Relaxed point defects in Mg2Ni3O8 (C2/m)

Each is one defect in a periodic cell, named by the atoms that it adds and removes. Nearby atoms may have rearranged, and its site needn't be the most stable one. Unless it was free, the lattice is the bulk crystal's, which may come from another functional.

Fe in place of one Ni atom (FeMg12Ni17O48, charge -1, atomic moments summing to 1 μB), relaxed in r2SCAN:
78
Lattice="2.9321 0 -9.0239 4.969 8.3786 -0.0005 4.969 -8.3786 -0.0005" pbc="T T T"
O 6.622 -4.052 -8.533
O 6.618 -1.521 -8.533
O 11.597 -1.276 -8.532
O 11.598 1.273 -8.532
O 6.617 1.518 -8.533
O 6.622 4.048 -8.533
Mg 4.905 -2.794 -8.388
Mg 9.89 -0.002 -8.363
Mg 4.905 2.791 -8.388
O 8.343 -2.782 -7.209
O 3.371 -0.002 -7.173
O 8.343 2.778 -7.209
O 8.359 -5.566 -7.061
O 8.346 -0.002 -7.062
O 8.36 5.562 -7.06
Ni 7.171 -6.953 -6.762
Ni 7.175 -4.207 -6.769
Ni 7.169 -1.369 -6.767
Ni 7.169 1.365 -6.767
Ni 7.175 4.204 -6.768
Ni 7.171 6.949 -6.762
O 5.996 -5.567 -6.473
O 5.991 -0.002 -6.472
O 5.996 5.563 -6.473
O 6.002 -2.786 -6.329
O 10.962 -0.002 -6.326
O 6.001 2.783 -6.329
Mg 9.437 -2.797 -5.163
Mg 4.434 -0.002 -5.177
Mg 9.437 2.793 -5.163
O 7.719 -4.052 -5.003
O 7.718 -1.523 -5.002
O 2.744 -1.273 -4.986
O 2.744 1.27 -4.986
O 7.718 1.52 -5.002
O 7.719 4.049 -5.003
Ni 6.435 -2.787 -4.513
Ni 1.466 -0.002 -4.512
Ni 6.435 2.783 -4.513
O 5.151 -4.052 -4.022
O 5.152 -1.523 -4.023
O 10.126 -1.273 -4.04
O 10.126 1.27 -4.04
O 5.152 1.52 -4.023
O 5.151 4.049 -4.022
Mg 3.433 -2.797 -3.862
Mg 3.433 2.793 -3.862
Mg 8.436 -0.002 -3.848
O 6.869 -2.786 -2.697
O 1.909 -0.002 -2.7
O 6.869 2.783 -2.697
O 6.875 -5.567 -2.553
O 6.88 -0.002 -2.554
O 6.875 5.563 -2.552
Ni 5.7 -6.953 -2.263
Ni 5.696 -4.208 -2.257
Ni 5.702 -1.369 -2.258
Ni 5.702 1.365 -2.258
Ni 5.696 4.204 -2.257
Ni 5.7 6.949 -2.263
O 4.511 -5.566 -1.965
O 4.524 -0.002 -1.962
O 4.511 5.563 -1.964
O 9.5 -0.002 -1.852
O 4.528 -2.782 -1.816
O 4.528 2.778 -1.816
Mg 2.98 -0.002 -0.662
Mg 7.965 -2.794 -0.637
Mg 7.965 2.791 -0.638
O 6.248 -4.052 -0.493
O 6.253 -1.522 -0.493
O 1.273 -1.277 -0.493
O 1.273 1.273 -0.494
O 6.253 1.518 -0.493
O 6.249 4.048 -0.492
Ni 4.969 -2.785 -0.001
Fe 0.001 -0.002 0
Ni 4.969 2.782 0

Fe in place of one Ni atom (FeMg12Ni17O48, charge +1, atomic moments summing to 2.9 μB), relaxed in r2SCAN:
78
Lattice="2.9321 0 -9.0239 4.969 8.3786 -0.0005 4.969 -8.3786 -0.0005" pbc="T T T"
O 11.608 -1.267 -8.55
O 11.609 1.264 -8.55
O 6.626 -4.067 -8.533
O 6.617 -1.533 -8.535
O 6.616 1.53 -8.535
O 6.626 4.064 -8.533
Mg 4.922 -2.81 -8.364
Mg 9.841 -0.002 -8.375
Mg 4.922 2.807 -8.365
O 8.335 -2.796 -7.208
O 3.39 -0.002 -7.217
O 8.335 2.793 -7.208
O 8.348 -5.587 -7.048
O 8.337 -0.002 -7.05
O 8.348 5.584 -7.048
Ni 7.176 -6.95 -6.755
Ni 7.169 -4.216 -6.767
Ni 7.164 -1.375 -6.767
Ni 7.164 1.372 -6.767
Ni 7.169 4.212 -6.767
Ni 7.175 6.947 -6.755
O 5.997 -5.595 -6.48
O 5.993 -0.002 -6.473
O 5.997 5.591 -6.48
O 5.999 -2.8 -6.328
O 10.974 -0.002 -6.334
O 5.999 2.796 -6.328
Mg 9.424 -2.8 -5.163
Mg 9.424 2.796 -5.163
Mg 4.477 -0.002 -5.145
O 7.713 -4.064 -5.003
O 7.714 -1.534 -5.007
O 2.748 -1.265 -5.005
O 2.748 1.261 -5.005
O 7.714 1.53 -5.007
O 7.713 4.06 -5.003
Ni 6.435 -2.799 -4.513
Ni 6.435 2.795 -4.513
Ni 6.435 8.377 -4.513
O 5.157 -4.064 -4.022
O 5.156 -1.534 -4.018
O 10.122 -1.265 -4.02
O 10.123 1.261 -4.02
O 5.157 1.53 -4.018
O 5.157 4.06 -4.022
Mg 3.446 -2.8 -3.862
Mg 8.394 -0.002 -3.881
Mg 3.446 2.796 -3.862
O 6.871 -2.8 -2.697
O 1.896 -0.002 -2.692
O 6.871 2.796 -2.697
O 6.878 -0.002 -2.552
O 6.873 -5.595 -2.545
O 6.873 5.591 -2.546
Ni 5.696 -6.951 -2.27
Ni 5.701 -4.216 -2.259
Ni 5.706 -1.375 -2.258
Ni 5.706 1.372 -2.258
Ni 5.701 4.212 -2.259
Ni 5.695 6.947 -2.27
O 4.523 -5.587 -1.976
O 4.534 -0.002 -1.975
O 4.522 5.583 -1.977
O 4.536 -2.797 -1.817
O 9.481 -0.002 -1.809
O 4.536 2.793 -1.817
Mg 7.949 -2.81 -0.661
Mg 7.949 2.806 -0.661
Mg 3.029 -0.002 -0.65
O 6.245 -4.067 -0.492
O 6.254 -1.533 -0.49
O 1.262 -1.267 -0.475
O 1.263 1.264 -0.475
O 6.254 1.53 -0.49
O 6.245 4.064 -0.492
Ni 4.969 -2.798 -0.001
Fe 0 -0.002 0
Ni 4.97 2.795 -0.001

Fe in place of one Ni atom (FeMg26Ni38O104, atomic moments summing to 1.9 μB), relaxed in r2SCAN:
169
Lattice="-1.466 11.1714 4.5119 -11.4039 0 4.513 2.0369 -8.3786 9.0234" pbc="T T T"
O -4.531 0 1.967
Ni -0.732 -1.421 2.257
Fe -0.734 1.468 2.256
Ni -0.733 4.188 2.257
O -1.895 2.809 2.579
O -1.91 -0.019 2.704
Mg -8.41 0.001 3.869
Mg -3.455 2.798 3.869
O -5.155 -1.529 4.021
O -0.183 -1.265 4.025
O -0.182 1.259 4.008
O -5.157 1.529 4.021
O -5.157 4.06 4.021
Ni -1.469 -0.008 4.509
Ni -6.435 2.794 4.512
Ni -1.462 5.589 4.515
Ni -1.465 11.165 4.515
O -7.715 -1.527 5.004
O -2.745 -1.267 5.006
O -2.744 1.265 4.999
O -7.713 1.529 5.003
O -7.713 4.059 5.004
O -2.742 4.32 5.002
O -2.744 6.851 5.005
O -2.749 9.906 5
Mg 0.508 -2.794 5.158
Mg -4.46 0 5.155
Mg -9.415 2.798 5.157
Mg -4.459 5.586 5.16
O -5.998 -2.793 6.327
O -10.96 -0.018 6.321
O -1.031 -0.002 6.326
O -5.997 2.794 6.326
O -10.97 5.6 6.323
O -1.029 5.583 6.328
O -6.001 8.378 6.327
O -10.976 2.808 6.445
O -1.025 -2.796 6.477
O -5.991 -0.001 6.477
O -1.024 2.789 6.475
O -5.993 5.586 6.479
O -1.023 8.373 6.477
Ni -2.201 -4.167 6.767
Ni -7.166 -1.372 6.769
Ni -2.198 -1.423 6.77
Ni -7.163 1.371 6.768
Ni -2.199 1.42 6.766
Ni -7.166 4.215 6.769
Ni -2.197 4.162 6.767
Ni -7.169 6.956 6.769
Ni -2.197 7.005 6.771
Ni -7.17 9.799 6.769
O -3.374 -2.794 7.059
O -8.338 0.002 7.058
O -3.374 2.792 7.057
O -8.343 5.584 7.062
O -3.373 8.373 7.061
O -8.334 -2.793 7.211
O -3.368 -0.001 7.207
O -8.336 2.792 7.209
O -3.366 5.581 7.211
O -8.337 8.377 7.21
Mg 0.057 -5.585 8.363
Mg -4.905 -2.795 8.378
Mg -9.868 -0.011 8.376
Mg 0.062 0.002 8.375
Mg -4.904 2.792 8.378
Mg -9.876 5.587 8.383
Mg -4.904 8.378 8.376
O -1.657 -4.324 8.533
O -6.62 -4.059 8.534
O -6.62 -1.529 8.533
O -1.652 -1.265 8.533
O -1.654 1.265 8.531
O -6.619 1.526 8.532
O -6.62 4.057 8.533
O -11.58 4.325 8.545
O -1.652 4.319 8.533
O -1.652 6.848 8.535
O -11.59 6.857 8.533
O -6.622 7.114 8.534
O -11.593 9.907 8.53
Ni -2.934 -5.589 9.024
Ni -7.899 -2.795 9.025
Ni -2.932 -0.001 9.023
Ni -7.897 2.791 9.024
Ni -2.931 5.584 9.026
Ni -7.902 8.379 9.025
O 0.752 -7.119 9.528
O -4.212 -4.323 9.515
O -9.179 -4.06 9.516
O 0.748 -4.053 9.503
O -9.178 -1.531 9.515
O 0.757 -1.522 9.514
O -4.211 -1.267 9.514
O -4.212 1.264 9.514
O -9.18 1.527 9.513
O -9.176 4.055 9.515
O -4.212 4.319 9.516
O -4.212 6.849 9.515
O -9.182 7.114 9.517
Mg -5.928 -5.587 9.67
Mg -0.958 -2.792 9.666
Mg -5.927 -0.002 9.669
Mg -10.89 2.793 9.685
Mg -0.959 2.792 9.669
Mg -5.927 5.585 9.669
Mg -10.898 8.382 9.674
O -2.496 -5.588 10.839
O -7.465 -2.795 10.84
O -2.498 -0.002 10.838
O -7.463 2.791 10.839
O -2.496 5.584 10.842
O -7.459 -5.586 10.991
O -2.49 -2.794 10.987
O -7.459 -0.001 10.988
O -2.492 2.79 10.988
O -7.458 5.585 10.989
Ni -3.668 -7.008 11.28
Ni -8.635 -4.215 11.281
Ni -3.666 -4.164 11.279
Ni -8.634 -1.372 11.279
Ni -3.666 -1.423 11.279
Ni -8.633 1.37 11.279
Ni -3.667 1.419 11.28
Ni -8.632 4.213 11.28
Ni -3.666 4.162 11.28
Ni -8.633 6.957 11.281
O -9.808 -5.587 11.573
O -4.841 -2.794 11.57
O -9.808 0 11.57
O 0.125 0.007 11.57
O -4.84 2.791 11.571
O -9.806 5.584 11.572
O -4.835 -5.585 11.721
O -9.803 -2.793 11.719
O 0.135 -2.778 11.725
O -4.835 -0.003 11.721
O -9.802 2.792 11.719
O 0.133 2.795 11.72
O -4.835 5.583 11.721
Mg -6.373 -2.793 12.891
Mg -1.403 -0.002 12.891
Mg -6.371 2.791 12.891
Mg -11.34 5.585 12.89
O -8.09 -7.112 13.049
O -8.09 -4.058 13.046
O -8.088 -1.527 13.044
O -3.119 -1.268 13.045
O -3.121 1.261 13.044
O -8.087 1.527 13.044
O -8.086 4.057 13.045
O -3.118 4.318 13.047
Ni -9.37 -2.788 13.533
Ni -4.399 -0.002 13.536
Ni -9.366 2.793 13.534
O -5.679 -1.267 14.028
O -5.678 1.263 14.027
O -10.647 1.529 14.024
O -10.646 4.057 14.027
O -5.679 4.319 14.028
Mg -7.394 -0.001 14.182
Mg -2.431 2.78 14.184
O -8.932 2.794 15.35
O -8.925 0.007 15.499
Ni -10.101 -1.36 15.792
Ni -10.103 1.375 15.79
Ni -10.101 4.214 15.793
O -6.308 2.792 16.084

Cr in place of one Ni atom (CrMg12Ni17O48, charge +2), loosely relaxed in r2SCAN:
78
Lattice="2.9321 0 -9.0239 4.969 8.3786 -0.0005 4.969 -8.3786 -0.0005" pbc="T T T"
Ni 2.94 -0.006 -9.021
Ni 7.924 2.791 -9.02
O 6.6 -4.08 -8.526
O 6.619 -1.542 -8.533
O 11.58 -1.244 -8.53
O 11.615 1.29 -8.464
O 6.65 1.519 -8.54
Mg 5.01 2.793 -8.453
O 6.651 4.066 -8.541
Mg 4.887 -2.789 -8.395
Mg 9.833 -0.034 -8.392
O 8.33 -2.82 -7.21
O 3.352 0.028 -7.21
O 8.344 2.794 -7.197
O 8.38 -5.63 -7.128
O 8.343 5.6 -7.053
O 8.34 -0.009 -7.045
Cr 7.168 -6.763 -6.768
Ni 7.168 -4.172 -6.768
Ni 7.168 -1.375 -6.768
Ni 7.169 1.372 -6.768
Ni 7.168 4.224 -6.768
Ni 7.169 6.976 -6.768
O 5.996 -0.009 -6.492
O 5.994 5.601 -6.484
O 5.956 -5.63 -6.41
O 6.007 -2.819 -6.327
O 10.985 0.028 -6.327
O 5.992 2.793 -6.339
Mg 9.45 -2.789 -5.142
Mg 4.504 -0.034 -5.144
O 2.723 1.291 -5.073
Mg 9.327 2.793 -5.084
O 7.737 -4.08 -5.011
O 7.718 -1.543 -5.004
O 2.757 -1.244 -5.007
O 7.686 1.519 -4.997
O 7.686 4.065 -4.996
Ni 6.445 -2.812 -4.503
Ni 11.396 -0.005 -4.516
Ni 6.412 2.791 -4.517
O 5.162 -4.076 -4.022
O 5.167 -1.556 -4.02
O 10.14 -1.255 -4.021
O 10.126 1.263 -4.023
O 5.13 1.521 -4.021
O 5.151 4.062 -4.015
Mg 3.429 -2.79 -3.864
Mg 8.394 -0.008 -3.864
Mg 3.476 2.804 -3.783
O 6.871 -2.815 -2.698
O 1.904 0.003 -2.701
O 6.861 2.788 -2.705
O 6.879 -5.602 -2.543
O 6.873 -0.016 -2.538
O 6.878 5.593 -2.534
Ni 5.703 -6.966 -2.257
Ni 5.703 -4.233 -2.256
Ni 5.702 -1.389 -2.257
Ni 5.702 1.358 -2.256
Ni 5.702 4.22 -2.256
Ni 5.702 6.962 -2.257
O 4.526 -5.603 -1.969
O 4.532 -0.016 -1.975
O 4.527 5.593 -1.98
O 4.534 -2.815 -1.815
O 9.501 0.003 -1.813
O 4.543 2.788 -1.808
Mg 7.928 2.804 -0.73
Mg 7.976 -2.789 -0.649
Mg 3.011 -0.008 -0.649
O 6.242 -4.075 -0.491
O 6.238 -1.556 -0.493
O 1.264 -1.255 -0.492
O 1.279 1.262 -0.49
O 6.274 1.521 -0.492
O 6.254 4.062 -0.498
Ni 4.96 -2.812 -0.01

Cr in place of one Ni atom (CrMg12Ni17O48, atomic moments summing to 1.9 μB), loosely relaxed in r2SCAN:
78
Lattice="2.9321 0 -9.0239 4.969 8.3786 -0.0005 4.969 -8.3786 -0.0005" pbc="T T T"
Ni 7.908 8.356 -9.021
O 6.602 -4.046 -8.54
O 6.62 -1.518 -8.534
O 11.59 -1.283 -8.535
O 11.575 1.222 -8.515
O 6.62 1.526 -8.534
O 6.625 4.056 -8.536
Mg 4.897 -2.792 -8.381
Mg 9.869 -0.025 -8.372
Mg 4.934 2.802 -8.392
O 8.339 -2.765 -7.217
O 3.392 -0.044 -7.225
O 8.341 2.789 -7.212
O 8.346 -5.524 -7.107
O 8.342 0.012 -7.06
O 8.346 5.573 -7.058
Cr 7.17 -6.845 -6.77
Ni 7.168 -4.151 -6.768
Ni 7.168 -1.353 -6.768
Ni 7.168 1.378 -6.768
Ni 7.168 4.21 -6.768
Ni 7.169 6.952 -6.768
O 5.995 0.012 -6.477
O 5.991 5.573 -6.479
O 5.99 -5.524 -6.432
O 5.998 -2.765 -6.32
O 10.946 -0.043 -6.312
O 5.996 2.789 -6.325
Mg 9.44 -2.791 -5.156
Mg 4.467 -0.025 -5.165
Mg 9.404 2.802 -5.146
O 7.734 -4.046 -4.997
O 7.717 -1.518 -5.003
O 2.746 -1.283 -5.002
O 2.761 1.222 -5.021
O 7.716 1.526 -5.003
O 7.712 4.056 -5.001
Ni 6.442 -2.788 -4.507
Ni 6.434 2.787 -4.512
Ni 6.429 8.356 -4.516
O 5.161 -4.06 -4.019
O 5.158 -1.534 -4.018
O 10.119 -1.275 -4.013
O 10.127 1.263 -4.025
O 5.155 1.519 -4.023
O 5.156 4.05 -4.019
Mg 3.439 -2.799 -3.863
Mg 8.415 0.001 -3.861
Mg 3.45 2.781 -3.848
O 6.871 -2.798 -2.693
O 1.901 -0.008 -2.693
O 6.871 2.784 -2.695
O 6.878 -5.593 -2.551
O 6.879 -0.006 -2.545
O 6.878 5.576 -2.546
Ni 5.702 -6.966 -2.257
Ni 5.702 -4.22 -2.256
Ni 5.702 -1.376 -2.256
Ni 5.702 1.363 -2.256
Ni 5.702 4.208 -2.257
Ni 5.702 6.948 -2.257
O 4.527 -5.593 -1.961
O 4.525 -0.006 -1.968
O 4.526 5.576 -1.967
O 4.533 -2.798 -1.821
O 9.504 -0.008 -1.82
O 4.534 2.784 -1.818
Mg 2.989 0.001 -0.652
Mg 7.954 2.781 -0.665
Mg 7.965 -2.799 -0.65
O 6.243 -4.06 -0.494
O 6.247 -1.534 -0.494
O 1.285 -1.276 -0.5
O 1.278 1.263 -0.487
O 6.249 1.519 -0.489
O 6.249 4.05 -0.494
Ni 4.963 -2.788 -0.006
Ni 4.97 2.787 -0.001

Cr in place of one Ni atom (CrMg12Ni17O48, charge -2, atomic moments summing to 3.7 μB), loosely relaxed in r2SCAN:
78
Lattice="2.9321 0 -9.0239 4.969 8.3786 -0.0005 4.969 -8.3786 -0.0005" pbc="T T T"
O 6.621 -4.053 -8.535
O 6.622 -1.516 -8.529
O 11.577 -1.301 -8.537
O 11.578 1.297 -8.536
O 6.622 1.513 -8.529
O 6.621 4.049 -8.535
Mg 4.922 -2.802 -8.379
Mg 9.884 -0.002 -8.359
Mg 4.92 2.799 -8.381
O 8.348 -2.785 -7.191
O 8.347 2.783 -7.192
O 8.358 -5.574 -7.059
O 3.385 -0.002 -7.144
O 8.351 -0.001 -7.059
O 8.358 5.57 -7.058
Ni 7.168 -6.948 -6.759
Ni 7.175 -4.208 -6.765
Ni 7.173 -1.369 -6.763
Ni 7.173 1.365 -6.763
Ni 7.175 4.205 -6.765
Ni 7.167 6.944 -6.759
O 5.994 -5.572 -6.46
O 5.996 -0.001 -6.462
O 5.993 5.568 -6.459
O 10.958 -0.001 -6.379
O 5.999 -2.787 -6.34
O 5.999 2.784 -6.338
Mg 9.428 -2.795 -5.158
Mg 4.427 -0.002 -5.185
Mg 9.43 2.792 -5.158
O 7.721 -4.051 -4.995
O 7.722 -1.52 -4.994
O 2.743 -1.277 -4.99
O 2.744 1.273 -4.99
O 7.722 1.518 -4.995
O 7.721 4.047 -4.995
Ni 6.435 -2.784 -4.513
Ni 6.435 2.78 -4.512
Ni 6.434 8.377 -4.512
O 5.149 -4.05 -4.03
O 5.148 -1.52 -4.03
O 10.125 -1.277 -4.037
O 10.126 1.274 -4.036
O 5.148 1.518 -4.03
O 5.149 4.046 -4.03
Mg 3.442 -2.794 -3.867
Mg 3.441 2.791 -3.868
Mg 8.443 -0.002 -3.84
O 6.872 -2.787 -2.685
O 6.871 2.784 -2.686
O 6.877 -5.572 -2.566
O 1.913 -0.002 -2.648
O 6.875 -0.001 -2.562
O 6.876 5.567 -2.567
Ni 5.704 -6.948 -2.267
Ni 5.696 -4.208 -2.261
Ni 5.697 -1.368 -2.261
Ni 5.697 1.365 -2.261
Ni 5.696 4.205 -2.26
Ni 5.703 6.944 -2.267
O 4.514 -5.575 -1.966
O 4.519 -0.001 -1.965
O 4.513 5.571 -1.966
O 9.486 -0.002 -1.881
O 4.523 -2.786 -1.834
O 4.523 2.782 -1.832
Mg 2.986 -0.002 -0.665
Mg 7.948 -2.803 -0.648
Mg 7.95 2.799 -0.646
O 6.25 -4.053 -0.491
O 6.249 -1.516 -0.495
O 1.295 -1.301 -0.49
O 1.296 1.296 -0.491
O 6.249 1.513 -0.495
O 6.25 4.049 -0.49
Ni 4.969 -2.782 0
Ni 4.97 2.779 0
Cr 4.97 8.376 -0.001

Cr in place of one Ni atom (CrMg12Ni17O48, charge -1, atomic moments summing to 2.8 μB), relaxed in r2SCAN:
78
Lattice="2.9321 0 -9.0239 4.969 8.3786 -0.0005 4.969 -8.3786 -0.0005" pbc="T T T"
Ni 7.904 -2.792 -9.019
Cr 2.935 -0.008 -9.018
Ni 7.904 2.774 -9.019
O 6.624 -4.059 -8.526
O 6.626 -1.526 -8.524
O 11.582 -1.308 -8.526
O 11.582 1.291 -8.526
O 6.626 1.509 -8.524
O 6.624 4.041 -8.526
Mg 4.916 -2.807 -8.376
Mg 9.888 -0.009 -8.353
Mg 4.916 2.79 -8.377
O 8.344 -2.791 -7.203
O 8.345 2.773 -7.203
O 3.386 -0.009 -7.137
O 8.352 -0.009 -7.052
O 8.357 -5.578 -7.049
O 8.357 5.561 -7.049
Ni 7.169 -6.956 -6.751
Ni 7.176 -4.214 -6.76
Ni 7.175 -1.374 -6.758
Ni 7.175 1.357 -6.759
Ni 7.176 4.197 -6.76
Ni 7.168 6.939 -6.752
O 5.997 -5.574 -6.457
O 6 -0.009 -6.462
O 5.997 5.557 -6.458
O 10.961 -0.008 -6.369
O 6.004 -2.792 -6.321
O 6.005 2.775 -6.321
Mg 4.429 -0.009 -5.181
Mg 9.438 -2.8 -5.147
Mg 9.438 2.783 -5.147
O 7.722 -4.057 -4.996
O 7.723 -1.53 -4.992
O 2.744 -1.285 -4.987
O 2.744 1.267 -4.987
O 7.723 1.513 -4.992
O 7.722 4.039 -4.996
Ni 6.437 -2.792 -4.506
Ni 1.469 -0.009 -4.506
Ni 6.438 2.774 -4.506
O 5.153 -4.057 -4.017
O 5.152 -1.53 -4.022
O 10.131 -1.285 -4.026
O 10.131 1.267 -4.026
O 5.151 1.513 -4.022
O 5.153 4.039 -4.017
Mg 3.436 -2.8 -3.866
Mg 3.436 2.783 -3.866
Mg 8.446 -0.009 -3.832
O 6.871 -2.792 -2.692
O 6.871 2.775 -2.692
O 6.877 -5.574 -2.556
O 1.915 -0.009 -2.644
O 6.875 -0.009 -2.552
O 6.877 5.557 -2.556
Ni 5.706 -6.957 -2.262
Ni 5.699 -4.213 -2.254
Ni 5.7 -1.375 -2.255
Ni 5.7 1.357 -2.255
Ni 5.699 4.196 -2.253
Ni 5.706 6.94 -2.261
O 4.518 -5.578 -1.964
O 4.523 -0.009 -1.961
O 4.518 5.56 -1.964
O 9.488 -0.009 -1.876
O 4.53 -2.791 -1.81
O 4.53 2.773 -1.81
Mg 2.987 -0.009 -0.661
Mg 7.959 -2.807 -0.637
Mg 7.959 2.789 -0.637
O 6.251 -4.059 -0.488
O 6.25 -1.526 -0.49
O 1.293 -1.308 -0.487
O 1.293 1.291 -0.487
O 6.25 1.509 -0.49
O 6.251 4.041 -0.488

Cr in place of one Ni atom (CrMg12Ni17O48, charge +1, atomic moments summing to 0.9 μB), relaxed in r2SCAN:
78
Lattice="2.9321 0 -9.0239 4.969 8.3786 -0.0005 4.969 -8.3786 -0.0005" pbc="T T T"
Ni 7.904 2.793 -9.023
O 6.626 -4.066 -8.532
O 6.62 -1.528 -8.53
O 11.618 -1.29 -8.541
O 11.625 1.276 -8.548
O 6.625 1.527 -8.529
O 6.628 4.062 -8.531
Mg 4.928 -2.804 -8.368
Mg 9.843 -0.005 -8.377
Mg 4.928 2.799 -8.374
O 8.339 -2.795 -7.209
O 3.4 -0.004 -7.16
O 8.341 2.794 -7.207
O 8.353 -5.582 -7.048
O 8.347 -0.002 -7.046
O 8.353 5.581 -7.047
Ni 7.174 -4.215 -6.767
Ni 7.172 -1.372 -6.763
Ni 7.173 1.37 -6.764
Ni 7.174 4.214 -6.763
Ni 7.182 -6.946 -6.744
Ni 7.178 6.947 -6.747
O 6.004 -5.586 -6.468
O 6.004 -0.001 -6.472
O 6.002 5.582 -6.464
O 6.004 -2.797 -6.329
O 10.978 0.001 -6.335
O 6.005 2.793 -6.328
Mg 9.423 -2.803 -5.165
Mg 4.46 -0.004 -5.167
Mg 9.424 2.796 -5.165
O 7.714 -4.059 -5.002
O 7.715 -1.529 -5.001
O 2.741 -1.269 -4.988
O 2.742 1.265 -4.99
O 7.715 1.528 -5.001
O 7.713 4.056 -5
Ni 6.435 -2.794 -4.513
Ni 6.434 2.79 -4.512
Ni 6.434 8.377 -4.514
O 5.155 -4.06 -4.025
O 5.155 -1.531 -4.023
O 10.127 -1.268 -4.037
O 10.128 1.266 -4.039
O 5.154 1.525 -4.022
O 5.155 4.055 -4.022
Mg 3.447 -2.799 -3.862
Mg 8.41 0.001 -3.859
Mg 3.446 2.798 -3.861
O 6.865 -2.797 -2.696
O 1.892 -0.005 -2.695
O 6.866 2.793 -2.695
O 6.868 -5.585 -2.561
O 6.866 -0.002 -2.553
O 6.866 5.581 -2.561
Ni 5.693 -6.951 -2.279
Ni 5.696 -4.217 -2.261
Ni 5.697 -1.373 -2.26
Ni 5.699 1.369 -2.261
Ni 5.697 4.212 -2.258
Ni 5.69 6.942 -2.283
O 4.519 -5.585 -1.976
O 4.524 -0.001 -1.975
O 4.518 5.579 -1.977
O 9.471 -0.001 -1.865
O 4.529 -2.797 -1.816
O 4.531 2.792 -1.814
Mg 7.941 -2.805 -0.656
Mg 7.944 2.802 -0.657
Mg 3.025 0.003 -0.646
O 6.242 -4.065 -0.494
O 6.248 -1.53 -0.495
O 1.252 -1.278 -0.481
O 1.26 1.282 -0.488
O 6.252 1.526 -0.493
O 6.245 4.064 -0.493
Ni 4.968 -2.796 -0.001
Cr 4.968 8.374 -0.001
